Relaxed structures from a DFT study of Y on Ga's site at the inversion domain boundary of the type IDB* on (10-10) in GaN (P63mc)

They can include metastable forms and reference structures, such as a clean host or a free molecule. Learned potentials proposed many of the starting structures, and made any amorphous part.

A guest at one site (Ga143N144Y), relaxed in r2SCAN:
288
Lattice="9.551 0 0 0 10.3685 0 0 0 33.1744" pbc="T T T"
N 3.208 3.203 0.844
N 9.527 3.203 0.844
Ga 3.203 10.332 0.79
Ga 9.532 10.332 0.79
N 6.368 3.187 0.862
Ga 3.199 5.144 0.853
Ga 6.368 5.144 0.866
Ga 9.536 5.144 0.853
N 0.003 8.371 0.86
N 3.181 8.371 0.86
N 6.368 8.379 0.865
Ga 6.368 10.33 0.863
N 1.592 0.675 1.536
Ga 1.592 2.59 1.719
N 4.767 0.59 1.79
N 7.968 0.59 1.79
Ga 4.777 2.549 1.785
Ga 7.958 2.549 1.785
N 1.592 5.73 1.773
N 4.778 5.789 1.788
N 7.957 5.789 1.788
Ga 1.592 7.679 1.766
Ga 4.775 7.741 1.785
Ga 7.96 7.741 1.785
Y 1.592 0.015 3.619
N 1.592 3.119 3.626
N 4.794 3.202 3.618
N 7.941 3.202 3.618
Ga 1.592 5.117 3.632
Ga 4.789 5.144 3.626
Ga 7.946 5.144 3.626
N 1.592 8.18 3.627
N 4.771 8.368 3.631
N 7.964 8.368 3.631
Ga 4.812 10.329 3.65
Ga 7.923 10.329 3.65
Ga 6.368 2.542 4.548
Ga 6.368 7.732 4.548
N 6.368 0.596 4.57
Ga 3.233 2.586 4.58
Ga 9.502 2.586 4.58
N 3.194 5.727 4.563
N 9.541 5.726 4.563
N 6.368 5.785 4.559
Ga 3.196 7.671 4.554
Ga 9.539 7.671 4.554
N 3.369 0.672 4.683
N 9.366 0.672 4.683
N 3.188 3.208 6.424
N 6.368 3.193 6.394
N 9.547 3.208 6.424
Ga 3.187 5.142 6.427
Ga 6.368 5.141 6.407
Ga 9.548 5.142 6.427
N 3.187 8.379 6.386
N 6.368 8.386 6.388
N 9.548 8.379 6.386
Ga 6.368 10.332 6.423
Ga 3.225 10.33 6.463
Ga 9.51 10.33 6.463
N 1.592 0.578 7.299
N 4.801 0.582 7.35
N 7.934 0.582 7.35
Ga 1.592 2.564 7.289
Ga 4.782 2.562 7.3
Ga 7.953 2.562 7.3
N 1.592 5.783 7.292
N 4.782 5.776 7.295
N 7.954 5.776 7.295
Ga 1.592 7.762 7.28
Ga 4.78 7.754 7.283
Ga 7.955 7.754 7.283
N 1.592 2.639 9.235
N 4.778 2.647 9.246
N 7.957 2.647 9.246
Ga 4.777 5.846 9.242
Ga 7.958 5.846 9.242
Ga 1.592 5.85 9.239
N 1.592 7.832 9.227
N 4.777 7.828 9.23
N 7.958 7.828 9.23
Ga 1.592 0.66 9.25
Ga 4.786 0.665 9.277
Ga 7.949 0.665 9.277
N 0.001 0.032 10.138
N 3.183 0.032 10.138
Ga 0.002 3.273 10.116
Ga 3.182 3.273 10.116
Ga 6.368 3.276 10.125
N 0.002 5.218 10.126
N 3.183 5.218 10.126
N 6.368 5.22 10.131
Ga 0 8.456 10.112
Ga 3.185 8.456 10.112
Ga 6.368 8.454 10.117
N 6.368 0.027 10.162
Ga 0.002 0.685 11.976
Ga 3.182 0.685 11.976
Ga 6.368 0.685 11.99
N 0.001 2.634 11.963
N 3.183 2.634 11.963
N 6.368 2.635 11.97
Ga 0.001 5.869 11.967
Ga 3.184 5.869 11.967
Ga 6.368 5.869 11.971
N 0 7.818 11.959
N 3.184 7.818 11.959
N 6.368 7.817 11.963
N 1.592 0.039 12.884
N 4.772 0.04 12.888
N 7.963 0.04 12.888
Ga 1.592 3.271 12.878
Ga 4.774 3.271 12.879
Ga 7.961 3.271 12.879
N 1.592 5.225 12.877
N 4.775 5.225 12.878
N 7.961 5.225 12.878
Ga 1.592 8.454 12.875
Ga 4.775 8.455 12.876
Ga 7.96 8.455 12.876
Ga 1.592 0.68 14.72
Ga 4.774 0.68 14.722
Ga 7.961 0.68 14.722
N 1.592 2.633 14.716
N 4.775 2.633 14.718
N 7.96 2.633 14.718
Ga 1.592 5.864 14.715
Ga 4.775 5.864 14.716
Ga 7.96 5.864 14.716
N 1.592 7.817 14.714
N 4.775 7.816 14.715
N 7.96 7.816 14.715
N 0.001 0.039 15.635
N 3.183 0.039 15.635
N 6.368 0.04 15.634
Ga 0.001 3.272 15.632
Ga 3.183 3.272 15.632
Ga 6.368 3.271 15.632
N 0.001 5.224 15.631
N 3.183 5.224 15.631
N 6.368 5.224 15.63
Ga 0.001 8.455 15.631
Ga 3.184 8.455 15.631
Ga 6.368 8.455 15.63
Ga 0.001 0.679 17.47
Ga 3.184 0.679 17.47
Ga 6.368 0.679 17.47
N 0 2.631 17.469
N 3.184 2.631 17.469
N 6.368 2.631 17.468
Ga 0 5.863 17.468
Ga 3.184 5.863 17.468
Ga 6.368 5.863 17.467
N 0 7.815 17.467
N 3.184 7.815 17.467
N 6.368 7.815 17.467
N 1.592 0.039 18.385
N 4.776 0.039 18.384
N 7.96 0.039 18.384
Ga 1.592 3.271 18.383
Ga 4.776 3.271 18.383
Ga 7.959 3.271 18.383
N 1.592 5.223 18.383
N 4.776 5.223 18.383
N 7.959 5.223 18.383
Ga 1.592 8.455 18.382
Ga 4.776 8.455 18.382
Ga 7.96 8.455 18.382
Ga 1.592 0.676 20.222
Ga 4.776 0.676 20.222
Ga 7.96 0.676 20.222
N 1.592 2.63 20.22
N 4.776 2.63 20.22
N 7.96 2.63 20.22
Ga 1.592 5.861 20.221
Ga 4.776 5.861 20.221
Ga 7.959 5.861 20.221
N 1.592 7.814 20.219
N 4.776 7.814 20.219
N 7.96 7.814 20.219
N 0 0.039 21.135
N 3.184 0.039 21.135
N 6.368 0.039 21.135
Ga 0 3.274 21.128
Ga 3.184 3.274 21.128
Ga 6.368 3.274 21.128
N 0 5.223 21.135
N 3.184 5.223 21.135
N 6.368 5.223 21.135
Ga 0 8.458 21.128
Ga 3.184 8.458 21.128
Ga 6.368 8.458 21.127
Ga 0.001 0.677 22.98
Ga 3.183 0.676 22.98
Ga 6.368 0.676 22.98
N 0.001 2.621 22.967
N 3.184 2.621 22.967
N 6.368 2.621 22.967
Ga 0.001 5.861 22.981
Ga 3.184 5.861 22.981
Ga 6.368 5.861 22.981
N 0.001 7.804 22.966
N 3.183 7.804 22.966
N 6.368 7.804 22.966
Ga 4.775 8.434 23.85
Ga 7.96 8.434 23.85
N 1.592 0.047 23.858
N 4.775 0.046 23.855
N 7.96 0.046 23.855
Ga 1.592 3.251 23.852
Ga 4.775 3.251 23.851
Ga 7.96 3.251 23.851
N 1.592 5.232 23.861
N 4.776 5.232 23.86
N 7.96 5.232 23.86
Ga 1.592 8.435 23.851
N 1.592 3.185 25.797
N 4.775 3.185 25.795
N 7.96 3.185 25.795
Ga 1.592 5.166 25.806
Ga 4.775 5.165 25.804
Ga 7.96 5.165 25.804
N 1.592 8.369 25.796
N 4.775 8.368 25.795
N 7.96 8.368 25.795
Ga 1.592 10.35 25.802
Ga 4.774 10.35 25.798
Ga 7.961 10.35 25.798
N 0 0.612 26.684
N 3.184 0.612 26.684
N 6.368 0.613 26.675
Ga 0 2.556 26.675
Ga 3.184 2.556 26.675
Ga 6.368 2.556 26.671
N 0 5.796 26.691
N 3.184 5.796 26.691
N 6.368 5.796 26.688
Ga 0 7.74 26.675
Ga 3.184 7.74 26.675
Ga 6.368 7.739 26.671
N 0 3.193 28.521
N 3.184 3.193 28.521
N 6.368 3.195 28.515
Ga 0 5.143 28.531
Ga 3.184 5.143 28.531
Ga 6.368 5.143 28.527
N 0 8.377 28.522
N 3.184 8.377 28.522
N 6.368 8.376 28.517
Ga 3.185 10.327 28.522
Ga 6.368 10.325 28.509
Ga 9.55 10.327 28.522
N 1.592 0.603 29.426
N 4.783 0.603 29.42
N 7.952 0.603 29.42
Ga 1.592 2.556 29.435
Ga 4.779 2.556 29.431
Ga 7.956 2.556 29.431
N 1.592 5.786 29.442
N 4.777 5.786 29.439
N 7.958 5.786 29.439
Ga 1.592 7.74 29.437
Ga 4.777 7.738 29.434
Ga 7.958 7.738 29.434
N 1.592 3.191 31.278
N 4.781 3.195 31.27
N 7.954 3.195 31.27
Ga 1.592 5.145 31.28
Ga 4.779 5.146 31.277
Ga 7.956 5.146 31.277
N 1.592 8.379 31.277
N 4.781 8.374 31.274
N 7.955 8.374 31.274
Ga 1.592 10.333 31.261
Ga 4.792 10.326 31.251
Ga 7.943 10.326 31.251
N 3.207 0.601 32.14
N 9.528 0.601 32.14
N 6.368 0.6 32.195
Ga 3.192 2.552 32.183
Ga 6.368 2.555 32.195
Ga 9.543 2.552 32.183
N 3.186 5.787 32.192
N 6.368 5.783 32.202
N 9.549 5.787 32.192
Ga 3.186 7.738 32.19
Ga 6.368 7.736 32.199
Ga 9.549 7.738 32.19

A guest at one site (Ga143N144Y), relaxed in r2SCAN:
288
Lattice="9.551 0 0 0 10.3685 0 0 0 33.1744" pbc="T T T"
N 3.369 3.269 0.744
N 9.365 3.269 0.744
Ga 3.232 5.187 0.838
Ga 9.502 5.187 0.838
N 6.367 3.194 0.857
Ga 6.367 5.144 0.87
N 3.193 8.327 0.862
N 9.541 8.327 0.862
N 6.367 8.385 0.865
Ga 3.195 10.275 0.862
Ga 6.367 10.335 0.867
Ga 9.539 10.275 0.862
N 1.592 0.412 1.796
N 4.771 0.596 1.792
N 7.964 0.596 1.792
Y 1.592 2.615 1.81
Ga 4.812 2.555 1.777
Ga 7.923 2.555 1.777
N 1.592 5.715 1.799
N 4.793 5.799 1.806
N 7.941 5.799 1.806
Ga 1.592 7.713 1.794
Ga 4.789 7.74 1.799
Ga 7.946 7.74 1.799
N 4.767 3.189 3.635
N 7.968 3.189 3.635
Ga 4.777 5.149 3.64
Ga 7.958 5.149 3.64
N 4.778 8.388 3.636
N 7.956 8.388 3.636
Ga 4.775 10.341 3.64
Ga 7.959 10.341 3.64
Ga 1.592 5.19 3.709
N 1.592 8.33 3.651
Ga 1.592 10.28 3.659
N 1.592 3.273 3.894
N 0.002 0.6 4.565
N 3.181 0.6 4.565
N 6.367 0.607 4.561
Ga 3.203 2.557 4.63
Ga 6.367 2.555 4.555
Ga 9.531 2.557 4.63
N 3.208 5.8 4.58
N 6.367 5.785 4.561
N 9.527 5.8 4.58
Ga 3.199 7.738 4.564
Ga 6.367 7.738 4.551
Ga 9.536 7.738 4.564
N 6.367 3.206 6.399
Ga 3.191 5.15 6.424
Ga 9.543 5.15 6.424
Ga 6.367 5.153 6.411
N 3.186 8.393 6.403
N 6.367 8.39 6.393
N 9.549 8.393 6.403
Ga 3.186 10.336 6.42
Ga 6.367 10.334 6.41
Ga 9.549 10.336 6.42
N 3.207 3.208 6.458
N 9.527 3.208 6.458
N 1.592 0.599 7.296
N 4.78 0.592 7.3
N 7.955 0.592 7.3
Ga 1.592 2.582 7.304
Ga 4.793 2.574 7.315
Ga 7.942 2.574 7.315
N 1.592 5.778 7.291
N 4.782 5.783 7.298
N 7.953 5.783 7.298
Ga 1.592 7.759 7.284
Ga 4.778 7.761 7.288
Ga 7.956 7.761 7.288
Ga 1.592 0.657 9.243
Ga 4.777 0.651 9.247
Ga 7.957 0.651 9.247
N 1.592 2.636 9.247
Ga 1.592 5.841 9.238
Ga 4.778 5.843 9.242
Ga 7.957 5.843 9.242
N 1.592 7.822 9.23
N 4.776 7.825 9.234
N 7.958 7.825 9.234
N 4.782 2.631 9.254
N 7.952 2.631 9.254
N 0.001 0.025 10.128
N 3.182 0.025 10.128
N 6.367 0.023 10.133
Ga 3.185 3.266 10.119
Ga 6.367 3.266 10.131
Ga 9.549 3.266 10.119
N -0.001 5.211 10.125
N 3.184 5.211 10.125
N 6.367 5.211 10.131
Ga 0.001 8.45 10.112
Ga 3.183 8.45 10.112
Ga 6.367 8.449 10.116
Ga 0 0.679 11.968
Ga 3.183 0.679 11.968
Ga 6.367 0.678 11.971
N -0.001 2.628 11.964
N 3.184 2.628 11.964
N 6.367 2.627 11.972
Ga 0 5.863 11.965
Ga 3.183 5.863 11.965
Ga 6.367 5.863 11.97
N 0 7.812 11.958
N 3.183 7.812 11.958
N 6.367 7.812 11.961
N 1.592 0.035 12.876
N 4.774 0.034 12.877
N 7.96 0.034 12.877
Ga 1.592 3.265 12.876
Ga 4.774 3.265 12.88
Ga 7.96 3.265 12.88
N 1.592 5.219 12.875
N 4.774 5.219 12.876
N 7.96 5.219 12.876
Ga 1.592 8.449 12.873
Ga 4.775 8.449 12.874
Ga 7.96 8.449 12.874
Ga 1.592 0.675 14.713
Ga 4.775 0.675 14.714
Ga 7.959 0.675 14.714
N 1.592 2.628 14.714
N 4.775 2.627 14.716
N 7.96 2.627 14.716
Ga 1.592 5.86 14.712
Ga 4.775 5.86 14.713
Ga 7.959 5.86 14.713
N 1.592 7.812 14.711
N 4.775 7.812 14.712
N 7.959 7.812 14.712
N 0 0.035 15.629
N 3.183 0.035 15.629
N 6.367 0.035 15.628
Ga 0 3.267 15.629
Ga 3.183 3.267 15.629
Ga 6.367 3.267 15.629
N 0 5.22 15.628
N 3.183 5.22 15.628
N 6.367 5.22 15.628
Ga 0 8.451 15.628
Ga 3.183 8.451 15.628
Ga 6.367 8.451 15.628
Ga 0 0.675 17.465
Ga 3.183 0.675 17.465
Ga 6.367 0.675 17.465
N 0 2.628 17.465
N 3.183 2.628 17.465
N 6.367 2.628 17.465
Ga 0 5.86 17.464
Ga 3.183 5.86 17.464
Ga 6.367 5.86 17.464
N 0 7.812 17.464
N 3.183 7.812 17.464
N 6.367 7.812 17.464
N 1.592 0.036 18.38
N 4.775 0.036 18.38
N 7.959 0.036 18.38
Ga 1.592 3.268 18.379
Ga 4.775 3.268 18.379
Ga 7.959 3.268 18.379
N 1.592 5.221 18.379
N 4.775 5.221 18.379
N 7.959 5.221 18.379
Ga 1.592 8.453 18.379
Ga 4.775 8.452 18.379
Ga 7.959 8.452 18.379
Ga 1.592 0.674 20.218
Ga 4.775 0.674 20.218
Ga 7.959 0.674 20.218
N 1.592 2.628 20.215
N 4.775 2.628 20.215
N 7.959 2.628 20.215
Ga 1.592 5.859 20.217
Ga 4.775 5.859 20.217
Ga 7.959 5.859 20.217
N 1.592 7.813 20.216
N 4.775 7.813 20.216
N 7.959 7.813 20.216
N 0 0.037 21.132
N 3.183 0.037 21.132
N 6.367 0.037 21.132
Ga 0 3.272 21.123
Ga 3.183 3.272 21.123
Ga 6.367 3.272 21.123
N 0 5.222 21.131
N 3.183 5.222 21.131
N 6.367 5.222 21.131
Ga 0 8.457 21.125
Ga 3.183 8.457 21.125
Ga 6.367 8.457 21.125
Ga 0 0.675 22.978
Ga 3.183 0.675 22.978
Ga 6.367 0.676 22.978
N 0.001 2.619 22.96
N 3.182 2.619 22.96
N 6.367 2.62 22.961
Ga 0 5.861 22.976
Ga 3.183 5.861 22.976
Ga 6.367 5.861 22.976
N 0 7.805 22.964
N 3.183 7.805 22.964
N 6.367 7.805 22.964
Ga 1.592 3.251 23.845
Ga 4.774 3.252 23.842
Ga 7.961 3.252 23.842
Ga 1.592 8.434 23.85
Ga 4.775 8.434 23.848
Ga 7.959 8.434 23.848
N 1.592 0.047 23.858
N 4.775 0.047 23.857
N 7.959 0.047 23.857
N 1.592 5.232 23.855
N 4.775 5.232 23.853
N 7.959 5.232 23.853
N 1.592 3.184 25.788
N 4.772 3.183 25.784
N 7.963 3.183 25.784
Ga 1.592 5.165 25.8
Ga 4.774 5.164 25.797
Ga 7.96 5.164 25.797
N 1.592 8.368 25.795
N 4.774 8.368 25.793
N 7.96 8.368 25.793
Ga 1.592 10.348 25.803
Ga 4.774 10.348 25.801
Ga 7.96 10.348 25.801
N 0 0.61 26.688
N 3.183 0.61 26.688
N 6.367 0.609 26.683
Ga 0.001 2.555 26.666
Ga 3.182 2.555 26.666
Ga 6.367 2.553 26.652
N 0 5.795 26.685
N 3.184 5.795 26.685
N 6.367 5.796 26.679
Ga 0 7.739 26.674
Ga 3.183 7.739 26.674
Ga 6.367 7.739 26.67
N 0.001 3.193 28.511
N 3.182 3.193 28.511
N 6.367 3.196 28.486
Ga -0.001 5.143 28.525
Ga 3.184 5.143 28.525
Ga 6.367 5.144 28.517
N 0 8.377 28.521
N 3.183 8.377 28.521
N 6.367 8.377 28.516
Ga 0.001 10.326 28.529
Ga 3.183 10.326 28.529
Ga 6.367 10.324 28.523
N 1.592 0.604 29.44
N 4.777 0.6 29.435
N 7.957 0.6 29.435
Ga 1.592 2.557 29.429
Ga 4.785 2.554 29.404
Ga 7.949 2.554 29.404
N 1.592 5.785 29.436
N 4.779 5.789 29.431
N 7.956 5.789 29.431
Ga 1.592 7.741 29.438
Ga 4.777 7.742 29.434
Ga 7.957 7.742 29.434
N 4.8 3.195 31.226
N 7.934 3.195 31.226
N 1.592 3.187 31.275
Ga 1.592 5.143 31.275
Ga 4.781 5.145 31.267
Ga 7.953 5.145 31.267
N 1.592 8.385 31.277
N 4.781 8.381 31.275
N 7.953 8.381 31.275
Ga 1.592 10.337 31.281
Ga 4.78 10.332 31.276
Ga 7.954 10.332 31.276
Ga 3.226 2.559 32.147
Ga 9.508 2.559 32.147
N 3.187 0.597 32.204
N 6.367 0.607 32.202
N 9.547 0.597 32.204
Ga 6.367 2.563 32.186
N 3.187 5.798 32.173
N 6.367 5.784 32.203
N 9.548 5.798 32.173
Ga 3.186 7.74 32.183
Ga 6.367 7.739 32.201
Ga 9.548 7.74 32.183

A guest at one site (Ga143N144Y), relaxed in r2SCAN:
288
Lattice="9.551 0 0 0 10.3685 0 0 0 33.1744" pbc="T T T"
Y 0.001 0.02 0.858
N 0 3.121 0.868
N 3.202 3.204 0.861
N 6.35 3.204 0.861
Ga 0 5.118 0.873
Ga 3.198 5.146 0.868
Ga 6.354 5.146 0.868
N 0 8.185 0.871
N 3.179 8.37 0.875
N 6.372 8.37 0.875
Ga 3.221 10.33 0.89
Ga 6.331 10.33 0.89
N 4.776 0.599 1.811
Ga 4.776 2.548 1.796
Ga 1.641 2.591 1.829
Ga 7.911 2.591 1.829
N 1.602 5.731 1.805
N 7.95 5.731 1.805
N 4.776 5.79 1.802
Ga 1.604 7.679 1.804
Ga 4.776 7.739 1.799
Ga 7.948 7.679 1.804
N 1.778 0.675 1.924
N 7.774 0.675 1.924
N 4.776 3.189 3.639
Ga 4.776 5.146 3.642
N 1.596 8.372 3.636
N 4.776 8.381 3.639
N 7.956 8.372 3.636
N 1.596 3.203 3.669
N 7.956 3.203 3.669
Ga 1.595 5.146 3.661
Ga 7.957 5.146 3.66
Ga 1.635 10.334 3.696
Ga 4.776 10.338 3.658
Ga 7.917 10.334 3.696
N 0 0.592 4.566
N 3.209 0.6 4.617
N 6.343 0.6 4.617
Ga 0 2.545 4.56
Ga 3.19 2.547 4.569
Ga 6.362 2.547 4.569
N 0 5.79 4.564
N 3.19 5.786 4.567
N 6.362 5.786 4.567
Ga 0 7.739 4.553
Ga 3.189 7.734 4.558
Ga 6.363 7.734 4.558
N 0 3.2 6.401
N 3.188 3.203 6.407
N 6.364 3.203 6.407
Ga 0 5.146 6.411
Ga 3.186 5.146 6.415
Ga 6.366 5.146 6.415
N 0 8.387 6.395
N 3.185 8.383 6.401
N 6.366 8.383 6.401
Ga 0 10.331 6.42
Ga 3.193 10.327 6.445
Ga 6.358 10.327 6.445
N 1.591 0.59 7.303
N 4.776 0.589 7.328
N 7.961 0.59 7.303
Ga 1.593 2.572 7.288
Ga 4.776 2.571 7.298
Ga 7.959 2.572 7.288
N 1.592 5.774 7.292
N 4.776 5.774 7.297
N 7.96 5.774 7.292
Ga 1.591 7.754 7.282
Ga 4.776 7.751 7.287
Ga 7.96 7.754 7.282
Ga 1.591 0.661 9.246
Ga 7.961 0.661 9.246
N 1.592 2.641 9.234
N 4.776 2.644 9.242
N 7.959 2.641 9.234
Ga 1.592 5.843 9.238
Ga 4.776 5.842 9.242
Ga 7.96 5.843 9.238
N 1.592 7.824 9.228
N 4.776 7.824 9.232
N 7.96 7.824 9.228
Ga 4.776 0.663 9.262
N 0 0.028 10.13
N 3.181 0.028 10.133
N 6.371 0.028 10.133
Ga 0 3.27 10.112
Ga 3.182 3.271 10.115
Ga 6.369 3.271 10.115
N 0 5.214 10.124
N 3.183 5.214 10.126
N 6.369 5.214 10.126
Ga 0 8.453 10.109
Ga 3.183 8.453 10.11
Ga 6.368 8.453 10.11
Ga 0 0.681 11.968
Ga 3.182 0.682 11.97
Ga 6.369 0.682 11.97
N 0 2.631 11.958
N 3.183 2.631 11.96
N 6.368 2.631 11.96
Ga 0 5.866 11.963
Ga 3.183 5.866 11.965
Ga 6.368 5.866 11.965
N 0 7.815 11.955
N 3.184 7.815 11.957
N 6.368 7.815 11.957
N 1.591 0.037 12.877
N 4.776 0.038 12.876
N 7.961 0.037 12.877
Ga 1.591 3.268 12.873
Ga 4.776 3.268 12.872
Ga 7.96 3.268 12.873
N 1.592 5.222 12.873
N 4.776 5.222 12.873
N 7.96 5.222 12.873
Ga 1.592 8.452 12.871
Ga 4.776 8.452 12.871
Ga 7.96 8.452 12.871
Ga 1.592 0.678 14.713
Ga 4.776 0.678 14.712
Ga 7.96 0.678 14.713
N 1.592 2.63 14.711
N 4.776 2.63 14.711
N 7.96 2.63 14.711
Ga 1.592 5.862 14.711
Ga 4.776 5.862 14.71
Ga 7.96 5.862 14.711
N 1.592 7.814 14.709
N 4.776 7.814 14.709
N 7.96 7.814 14.709
N 0 0.037 15.627
N 3.184 0.037 15.626
N 6.368 0.037 15.626
Ga 0 3.269 15.626
Ga 3.184 3.269 15.626
Ga 6.368 3.269 15.626
N 0 5.222 15.625
N 3.184 5.222 15.625
N 6.368 5.222 15.625
Ga 0 8.453 15.625
Ga 3.184 8.453 15.625
Ga 6.368 8.453 15.625
Ga 0 0.677 17.462
Ga 3.184 0.676 17.462
Ga 6.368 0.677 17.462
N 0 2.629 17.462
N 3.184 2.629 17.462
N 6.368 2.629 17.462
Ga 0 5.861 17.462
Ga 3.184 5.861 17.462
Ga 6.368 5.861 17.462
N 0 7.813 17.461
N 3.184 7.813 17.461
N 6.368 7.813 17.461
N 1.592 0.037 18.377
N 4.776 0.037 18.376
N 7.96 0.037 18.377
Ga 1.592 3.269 18.377
Ga 4.776 3.269 18.377
Ga 7.959 3.269 18.377
N 1.592 5.222 18.377
N 4.776 5.222 18.377
N 7.959 5.222 18.377
Ga 1.592 8.453 18.376
Ga 4.776 8.453 18.376
Ga 7.96 8.453 18.376
Ga 1.591 0.675 20.214
Ga 4.776 0.675 20.214
Ga 7.96 0.675 20.214
N 1.592 2.629 20.214
N 4.776 2.629 20.214
N 7.96 2.629 20.214
Ga 1.592 5.859 20.216
Ga 4.776 5.859 20.216
Ga 7.96 5.859 20.216
N 1.592 7.813 20.213
N 4.776 7.813 20.213
N 7.96 7.813 20.213
N 0 0.037 21.128
N 3.183 0.037 21.126
N 6.368 0.037 21.126
Ga 0 3.272 21.123
Ga 3.183 3.272 21.122
Ga 6.368 3.272 21.122
N 0 5.222 21.131
N 3.184 5.221 21.13
N 6.368 5.221 21.13
Ga 0 8.457 21.122
Ga 3.183 8.457 21.121
Ga 6.368 8.457 21.121
Ga 0 0.675 22.974
Ga 3.183 0.675 22.97
Ga 6.369 0.675 22.97
N 0 2.62 22.963
N 3.183 2.62 22.961
N 6.368 2.62 22.961
Ga 0 5.86 22.977
Ga 3.183 5.859 22.975
Ga 6.369 5.859 22.975
N 0 7.803 22.962
N 3.182 7.802 22.96
N 6.369 7.803 22.96
N 1.592 0.045 23.85
N 4.776 0.043 23.84
N 7.959 0.045 23.85
Ga 1.592 3.251 23.848
Ga 4.776 3.251 23.844
Ga 7.96 3.251 23.848
Ga 1.592 8.433 23.846
Ga 4.776 8.43 23.841
Ga 7.959 8.434 23.846
N 1.592 5.232 23.856
N 4.776 5.232 23.853
N 7.96 5.232 23.856
N 1.592 3.186 25.793
N 4.776 3.187 25.787
N 7.959 3.186 25.793
Ga 1.592 5.166 25.802
Ga 4.776 5.166 25.798
Ga 7.96 5.166 25.802
N 1.593 8.369 25.792
N 4.776 8.368 25.786
N 7.959 8.369 25.792
Ga 1.593 10.352 25.793
Ga 4.776 10.35 25.779
Ga 7.958 10.352 25.793
N 0 0.614 26.672
N 3.191 0.614 26.666
N 6.36 0.614 26.666
Ga 0 2.557 26.671
Ga 3.187 2.558 26.667
Ga 6.365 2.558 26.667
N 0 5.796 26.689
N 3.185 5.796 26.686
N 6.366 5.796 26.686
Ga 0 7.741 26.672
Ga 3.186 7.739 26.669
Ga 6.366 7.739 26.669
N 0 3.193 28.521
N 3.19 3.197 28.513
N 6.362 3.197 28.513
Ga 0 5.143 28.529
Ga 3.187 5.145 28.526
Ga 6.365 5.145 28.526
N 0 8.381 28.519
N 3.189 8.376 28.516
N 6.363 8.376 28.516
Ga 0 10.332 28.51
Ga 3.2 10.325 28.499
Ga 6.351 10.325 28.499
N 1.616 0.603 29.382
N 4.776 0.602 29.438
N 7.936 0.603 29.382
Ga 1.6 2.556 29.424
Ga 4.776 2.558 29.436
Ga 7.952 2.556 29.424
N 1.595 5.79 29.435
N 4.776 5.786 29.445
N 7.957 5.79 29.435
Ga 1.594 7.742 29.431
Ga 4.776 7.74 29.44
Ga 7.958 7.742 29.431
Ga 1.611 10.334 31.207
Ga 7.941 10.334 31.207
N 1.616 3.205 31.261
N 4.776 3.19 31.279
N 7.936 3.205 31.261
Ga 1.608 5.146 31.271
Ga 4.776 5.146 31.284
Ga 7.944 5.146 31.271
N 1.59 8.374 31.277
N 4.776 8.381 31.282
N 7.962 8.374 31.277
Ga 4.776 10.332 31.28
N 0 0.678 31.95
Ga 0 2.594 32.135
N 3.176 0.593 32.207
N 6.376 0.593 32.207
Ga 3.186 2.552 32.202
Ga 6.366 2.552 32.202
N 0 5.734 32.191
N 3.187 5.792 32.205
N 6.365 5.792 32.205
Ga 0 7.683 32.185
Ga 3.184 7.745 32.203
Ga 6.368 7.745 32.203
